Relaxed surfaces of LaTaHf2N2C2 (R-3m)

Miller indices refer to the conventional cell with roughly a = 3.3 Å, c = 33.6 Å. A slab's termination, or an adsorbate's site, needn't be the most stable one. Unless it was free, the lattice is the bulk crystal's, which may come from another functional.

A (01-18) slab (10 C, 10 Hf, 5 La, 10 N and 5 Ta atoms), relaxed in r2SCAN:
40
Lattice="3.2627 0 0 0 13.523 0 0 0 25.4711" pbc="T T F"
La 1.631 5.777 7.844
N 0 3.646 7.881
C 0 0.433 8.066
Hf 1.631 2.124 8.068
N 0 7.742 8.15
C 0 10.89 8.195
Hf 1.631 9.277 8.291
Ta 1.631 12.422 8.314
N 1.631 2.078 10.148
Hf 0 0.571 10.395
La 0 4.117 10.372
N 1.631 6.105 10.429
C 1.631 9.272 10.448
C 1.631 12.436 10.374
Hf 0 7.617 10.466
Ta 0 10.821 10.526
N 0 0.473 12.572
La 1.631 2.502 12.736
C 0 7.676 12.746
Ta 1.631 9.264 12.736
C 0 10.852 12.725
Hf 1.631 12.489 12.684
Hf 1.631 6.038 12.787
N 0 4.532 12.9
Ta 0 7.707 14.946
C 1.631 9.255 15.023
Hf 0 10.911 15.005
N 1.631 12.423 15.042
La 0 0.887 15.099
Hf 0 4.433 15.076
C 1.631 6.092 15.097
N 1.631 2.927 15.323
Ta 1.631 6.106 17.157
Hf 1.631 9.25 17.18
C 0 7.638 17.277
N 0 10.786 17.321
Hf 1.631 2.881 17.403
C 0 4.572 17.405
N 0 1.359 17.59
La 1.631 12.75 17.627

A (01-15) slab (16 C, 16 Hf, 8 La, 16 N and 8 Ta atoms), relaxed in r2SCAN:
64
Lattice="6.5254 0 0 1.6313 12.1768 0 0 0 26.0628" pbc="T T F"
La 1.632 11.06 6.767
N 3.138 9.903 7.862
N 6.651 9.904 7.861
Hf 4.894 8.591 8.503
Hf 1.631 8.485 8.613
C 3.286 7.003 8.899
C 6.502 7.004 8.9
Ta 1.632 5.542 9.445
Ta 4.894 5.579 9.43
C 6.528 4.067 9.548
C 3.259 4.066 9.551
Hf 1.632 2.51 9.945
Hf 4.894 2.524 9.94
N 3.263 1.001 10.105
N 6.526 1.007 10.072
La 3.275 11.25 10.121
La 6.512 11.257 10.117
N 4.894 9.123 10.521
N 1.631 9.103 10.598
Hf 3.271 7.656 11.146
Hf 6.517 7.653 11.145
C 1.631 6.025 11.445
C 4.894 6.027 11.441
Ta 3.263 4.462 11.851
Ta 6.527 4.455 11.858
C 1.63 2.91 12.052
C 4.896 2.911 12.05
Hf 3.263 1.285 12.391
Hf 6.525 1.274 12.391
N 3.26 11.974 12.699
N 6.528 11.974 12.697
La 1.631 9.986 13.042
La 4.894 9.997 13.02
N 3.266 8.008 13.363
N 6.522 8.009 13.366
Hf 1.631 6.521 13.672
Hf 4.894 6.532 13.672
C 3.264 4.896 14.011
C 6.523 4.895 14.013
Ta 1.631 3.344 14.212
Ta 4.893 3.351 14.205
C 3.263 1.78 14.618
C 6.526 1.778 14.622
Hf 1.623 0.15 14.917
Hf 4.903 0.153 14.917
N 1.631 10.859 15.542
N 4.894 10.88 15.465
La 3.251 8.732 15.942
La 6.539 8.725 15.946
N 1.631 6.804 15.958
N 4.894 6.799 15.991
Hf 3.262 5.296 16.117
Hf 6.525 5.282 16.123
C 1.635 3.74 16.512
C 4.891 3.739 16.515
Ta 6.525 2.227 16.633
Ta 3.262 2.263 16.618
C 1.608 0.803 17.164
C 4.917 0.802 17.163
Hf 4.895 11.498 17.45
Hf 1.631 11.392 17.56
N 3.387 10.08 18.201
N 6.4 10.079 18.202
La 4.893 8.922 19.296

A (0001) slab (4 C, 4 Hf, 2 La, 4 N and 2 Ta atoms), relaxed in r2SCAN:
16
Lattice="3.2627 0 0 0 5.6511 0 0 0 26.8693" pbc="T T F"
La 0 5.455 8.134
N 1.631 0.846 9.556
N 0 3.844 9.691
Hf 0 1.904 10.77
Hf 1.631 4.669 10.91
C 0 0.022 12.183
C 1.631 2.803 12.155
Ta 1.631 0.942 13.435
Ta 0 3.767 13.435
C 0 1.862 14.686
C 1.631 4.732 14.714
Hf 1.631 2.865 15.96
Hf 0 5.631 16.099
N 0 3.691 17.178
N 1.631 1.037 17.314
La 0 2.08 18.735

A (0 1 -1 11) slab (20 C, 20 Hf, 10 La, 20 N and 10 Ta atoms), relaxed in r2SCAN:
80
Lattice="6.5254 0 0 1.6313 15.2786 0 0 0 26.0235" pbc="T T F"
La 6.526 0.724 7.592
N 1.543 2.206 8.303
N 4.983 2.206 8.302
Hf 3.262 3.566 8.636
Hf 6.525 3.714 8.72
C 1.654 5.206 8.85
C 4.872 5.207 8.85
Ta 3.263 6.647 9.223
Ta 6.525 6.701 9.22
C 1.626 8.191 9.194
C 4.9 8.187 9.199
Hf 3.262 9.811 9.409
Hf 6.526 9.829 9.413
N 1.632 11.335 9.425
N 4.893 11.336 9.372
La 3.276 13.322 9.634
La 6.509 13.337 9.641
N 6.525 0.116 10.087
N 3.263 0.068 10.287
Hf 1.657 1.567 10.464
Hf 4.869 1.569 10.465
C 3.263 3.227 10.768
C 6.526 3.248 10.809
Ta 1.64 4.752 11.14
Ta 4.885 4.751 11.142
C 3.263 6.352 11.268
C 6.525 6.365 11.261
Hf 1.632 7.977 11.537
Hf 4.894 7.978 11.536
N 3.264 9.486 11.463
N 6.524 9.491 11.472
La 4.894 11.457 11.941
La 1.632 11.445 11.95
N 3.257 13.422 12.269
N 6.531 13.423 12.269
Hf 1.632 14.923 12.44
Hf 4.893 14.916 12.449
C 1.624 1.274 12.725
C 4.901 1.274 12.726
Ta 3.262 2.844 13.003
Ta 6.526 2.854 13.02
C 1.639 4.424 13.298
C 4.887 4.425 13.297
Hf 3.262 6.054 13.584
Hf 6.526 6.061 13.575
N 1.638 7.555 13.754
N 4.888 7.554 13.754
La 3.262 9.532 14.073
La 6.526 9.52 14.083
Hf 3.262 13 14.486
Hf 6.525 12.999 14.488
N 1.63 11.491 14.56
N 4.895 11.486 14.552
C 1.631 14.625 14.756
C 4.894 14.612 14.763
Ta 1.623 0.947 14.883
Ta 4.903 0.948 14.882
C 3.262 2.451 15.215
C 6.525 2.471 15.255
Hf 1.606 4.131 15.559
Hf 4.919 4.129 15.559
N 6.525 5.631 15.736
N 3.263 5.582 15.936
La 4.91 7.64 16.382
La 1.618 7.655 16.39
N 3.262 9.642 16.598
Hf 4.893 11.148 16.61
Hf 1.632 11.166 16.615
N 6.526 9.641 16.652
C 3.268 12.786 16.829
C 6.52 12.79 16.825
Ta 1.631 14.33 16.8
Ta 4.894 14.276 16.804
C 1.608 0.492 17.174
C 4.916 0.492 17.173
Hf 3.263 1.985 17.303
Hf 6.526 2.133 17.388
N 1.72 3.493 17.721
N 4.805 3.492 17.722
La 3.262 4.974 18.431
